Relaxed crystal structures

Sr2MoO5 (Pnma), relaxed in r2SCAN:
{"group": "Pnma", "cell": {"a": 7.198, "b": 5.562, "c": 10.855}, "sites": [["Sr", "4c", 0.1961, 0.25, 0.4143], ["Sr", "4c", 0.4746, 0.25, 0.712], ["Mo", "4c", 0.1929, 0.25, 0.0659], ["O", "4a", 0, 0, 0], ["O", "8d", 0.34, 0.0013, 0.1115], ["O", "4c", 0.0418, 0.25, 0.2041], ["O", "4c", 0.2731, 0.25, 0.8956]]}

Sr2MoO5 (P21/c), relaxed in r2SCAN:
{"group": "P2_1/c", "cell": {"a": 10.068, "b": 7.513, "c": 7.503, "beta": 106.15}, "sites": [["Sr", "4e", 0.1485, 0.1223, 0.4695], ["Sr", "4e", 0.5255, 0.6373, 0.2007], ["Mo", "4e", 0.1929, 0.5825, 0.4786], ["O", "4e", 0.2007, 0.4367, 0.6675], ["O", "4e", 0.1084, 0.4551, 0.2815], ["O", "4e", 0.3653, 0.6313, 0.4849], ["O", "4e", 0.1024, 0.7795, 0.4973], ["O", "4e", 0.3875, 0.3753, 0.0722]]}

Sr2MoO5 (Pna21), relaxed in r2SCAN:
{"group": "Pna2_1", "cell": {"a": 14.651, "b": 5.591, "c": 10.785}, "sites": [["Sr", "4a", 0.0257, 0.2486, 0], ["Sr", "4a", 0.1176, 0.7642, 0.1984], ["Sr", "4a", 0.1323, 0.2509, 0.6324], ["Sr", "4a", 0.2228, 0.7539, 0.831], ["Mo", "4a", 0.027, 0.2581, 0.348], ["Mo", "4a", 0.2236, 0.7592, 0.4818], ["O", "4a", 0.0116, 0.7988, 0.0181], ["O", "4a", 0.0274, 0.0252, 0.8002], ["O", "4a", 0.059, 0.5298, 0.8054], ["O", "4a", 0.1022, 0.2628, 0.2109], ["O", "4a", 0.1075, 0.4973, 0.4218], ["O", "4a", 0.1428, 0.9975, 0.4082], ["O", "4a", 0.149, 0.7814, 0.6195], ["O", "4a", 0.1889, 0.4694, 0.0171], ["O", "4a", 0.2241, 0.9758, 0.0367], ["O", "4a", 0.2392, 0.1954, 0.8122]]}

Sr2MoO5 (Pna21), relaxed in r2SCAN:
{"group": "Pna2_1", "cell": {"a": 7.334, "b": 10.741, "c": 5.611}, "sites": [["Sr", "4a", 0.2044, 0.4144, 0.25], ["Sr", "4a", 0.4806, 0.7175, 0.2523], ["Mo", "4a", 0.1968, 0.0661, 0.2486], ["O", "4a", 0.0254, 0.9977, 0.4792], ["O", "4a", 0.3142, 0.1165, 0.9714], ["O", "4a", 0.363, 0.1046, 0.4674], ["O", "4a", 0.0479, 0.2052, 0.2411], ["O", "4a", 0.2679, 0.8947, 0.1964]]}

Sr2MoO5 (P212121), relaxed in r2SCAN:
{"group": "P2_12_12_1", "cell": {"a": 7.388, "b": 5.576, "c": 10.76}, "sites": [["Sr", "4a", 0.202, 0.2355, 0.6637], ["Sr", "4a", 0.4831, 0.2379, 0.9662], ["Mo", "4a", 0.1953, 0.2673, 0.3162], ["O", "4a", 0.0332, 0.5132, 0.2442], ["O", "4a", 0.2995, 0.984, 0.3664], ["O", "4a", 0.3694, 0.4774, 0.3547], ["O", "4a", 0.0493, 0.2904, 0.4559], ["O", "4a", 0.2687, 0.2186, 0.1454]]}

Sr2MoO5 (P21/c), relaxed in r2SCAN:
{"group": "P2_1/c", "cell": {"a": 13.032, "b": 5.596, "c": 14.657, "beta": 124.23}, "sites": [["Sr", "4e", 0.4129, 0.2517, 0.0568], ["Sr", "4e", 0.7161, 0.2642, 0.3503], ["Sr", "4e", 0.082, 0.2449, 0.1379], ["Sr", "4e", 0.7819, 0.2468, 0.1347], ["Mo", "4e", 0.0676, 0.2628, 0.881], ["Mo", "4e", 0.4332, 0.2551, 0.3161], ["O", "4e", 0.9892, 0.5019, 0.7628], ["O", "4e", 0.1239, 0.9811, 0.9618], ["O", "4e", 0.1048, 0.4728, 0.987], ["O", "4e", 0.2037, 0.2915, 0.8739], ["O", "4e", 0.8987, 0.1976, 0.8363], ["O", "4e", 0.5024, 0.4946, 0.2692], ["O", "4e", 0.387, 0.9682, 0.3454], ["O", "4e", 0.3913, 0.4643, 0.382], ["O", "4e", 0.2952, 0.2542, 0.1721], ["O", "4e", 0.6039, 0.1997, 0.4377]]}

Sr2WO5 (P21/c), relaxed in r2SCAN:
{"group": "P2_1/c", "cell": {"a": 10.097, "b": 7.52, "c": 7.504, "beta": 105.44}, "sites": [["Sr", "4e", 0.1505, 0.1211, 0.4742], ["Sr", "4e", 0.5246, 0.6391, 0.1981], ["W", "4e", 0.1933, 0.5838, 0.4803], ["O", "4e", 0.204, 0.4403, 0.6729], ["O", "4e", 0.1095, 0.4517, 0.2863], ["O", "4e", 0.3646, 0.6355, 0.4798], ["O", "4e", 0.1006, 0.7809, 0.499], ["O", "4e", 0.3879, 0.3757, 0.0755]]}

Sr2WO5 (P21/c), relaxed in r2SCAN:
{"group": "P2_1/c", "cell": {"a": 13.101, "b": 5.551, "c": 14.581, "beta": 123.71}, "sites": [["Sr", "4e", 0.414, 0.2504, 0.0507], ["Sr", "4e", 0.7193, 0.257, 0.3526], ["Sr", "4e", 0.0827, 0.2473, 0.1321], ["Sr", "4e", 0.7792, 0.2452, 0.1337], ["W", "4e", 0.0656, 0.2577, 0.8755], ["W", "4e", 0.435, 0.2522, 0.3118], ["O", "4e", 0.9894, 0.5181, 0.7599], ["O", "4e", 0.1223, 0.9849, 0.9635], ["O", "4e", 0.1024, 0.4762, 0.9818], ["O", "4e", 0.2043, 0.2951, 0.8724], ["O", "4e", 0.898, 0.2071, 0.8355], ["O", "4e", 0.5035, 0.5152, 0.2678], ["O", "4e", 0.3866, 0.9714, 0.3451], ["O", "4e", 0.3924, 0.4655, 0.3791], ["O", "4e", 0.2952, 0.2681, 0.1693], ["O", "4e", 0.6034, 0.2097, 0.4376]]}

Sr2MoO5 (P21/c), relaxed in r2SCAN+rVV10:
{"group": "P2_1/c", "cell": {"a": 12.977, "b": 5.559, "c": 14.493, "beta": 123.96}, "sites": [["Sr", "4e", 0.413, 0.252, 0.0553], ["Sr", "4e", 0.7153, 0.2616, 0.349], ["Sr", "4e", 0.0827, 0.2442, 0.1371], ["Sr", "4e", 0.7831, 0.2451, 0.1343], ["Mo", "4e", 0.0677, 0.2629, 0.8807], ["Mo", "4e", 0.4331, 0.2555, 0.3153], ["O", "4e", 0.9905, 0.5062, 0.7617], ["O", "4e", 0.1234, 0.9832, 0.9641], ["O", "4e", 0.1062, 0.4778, 0.9871], ["O", "4e", 0.2038, 0.2885, 0.8722], ["O", "4e", 0.8988, 0.2037, 0.8371], ["O", "4e", 0.502, 0.4987, 0.2671], ["O", "4e", 0.3863, 0.9713, 0.3473], ["O", "4e", 0.3903, 0.4696, 0.3806], ["O", "4e", 0.2953, 0.2546, 0.1702], ["O", "4e", 0.6037, 0.2049, 0.4385]]}

Sr2MoO5 (P21/c), relaxed in r2SCAN+rVV10:
{"group": "P2_1/c", "cell": {"a": 9.971, "b": 7.493, "c": 7.442, "beta": 106.18}, "sites": [["Sr", "4e", 0.1461, 0.1232, 0.4658], ["Sr", "4e", 0.5239, 0.6377, 0.2019], ["Mo", "4e", 0.1933, 0.5821, 0.4755], ["O", "4e", 0.2019, 0.4356, 0.6656], ["O", "4e", 0.1038, 0.4554, 0.2778], ["O", "4e", 0.3669, 0.6295, 0.4786], ["O", "4e", 0.1043, 0.7803, 0.4987], ["O", "4e", 0.3867, 0.3756, 0.0713]]}

Sr2MoO5 (Pnma), relaxed in r2SCAN:
{"group": "Pnma", "cell": {"a": 6.04, "b": 5.676, "c": 14.134}, "sites": [["Sr", "4c", 0.2515, 0.25, 0.6868], ["Sr", "4c", 0.2724, 0.25, -0.005], ["Mo", "4c", 0.2467, 0.25, 0.3782], ["O", "4c", 0.3536, 0.25, 0.4973], ["O", "8d", 0.0119, 0.0266, 0.3914], ["O", "8d", 0.4057, 0.0132, 0.3213]]}

Sr2MoO5 (P212121), relaxed in r2SCAN:
{"group": "P2_12_12_1", "cell": {"a": 5.959, "b": 7.513, "c": 10.807}, "sites": [["Sr", "4a", 0.0111, 0.149, 0.3184], ["Sr", "4a", 0.0578, 0.6284, 0.5493], ["Mo", "4a", 0.0565, 0.0706, 0.6382], ["O", "4a", 0.061, 0.4481, 0.9982], ["O", "4a", 0.104, 0.2742, 0.5567], ["O", "4a", 0.2085, 0.5667, 0.7769], ["O", "4a", 0.2148, 0.1039, 0.1228], ["O", "4a", 0.2233, 0.1309, 0.7823]]}

Sr2MoO5 (P212121), relaxed in r2SCAN+rVV10:
{"group": "P2_12_12_1", "cell": {"a": 5.94, "b": 7.462, "c": 10.739}, "sites": [["Sr", "4a", 0.012, 0.1509, 0.3195], ["Sr", "4a", 0.0593, 0.628, 0.5474], ["Mo", "4a", 0.0554, 0.0711, 0.639], ["O", "4a", 0.0591, 0.4479, 0.999], ["O", "4a", 0.1024, 0.2762, 0.5565], ["O", "4a", 0.2113, 0.5658, 0.7768], ["O", "4a", 0.2147, 0.1038, 0.1239], ["O", "4a", 0.2218, 0.1328, 0.7837]]}

Sr2MoO5 (C2/m), relaxed in r2SCAN:
{"group": "C2/m", "cell": {"a": 12.319, "b": 5.604, "c": 7.029, "beta": 117.58}, "sites": [["Sr", "4i", 0.0392, 0, 0.7713], ["Sr", "4i", 0.3331, 0, 0.7501], ["Mo", "4i", 0.3155, 0, 0.2377], ["O", "4e", 0.25, 0.25, 0], ["O", "4i", 0.1471, 0, 0.1844], ["O", "4i", 0.4486, 0, 0.1755], ["O", "8j", 0.1364, 0.2567, 0.5678]]}
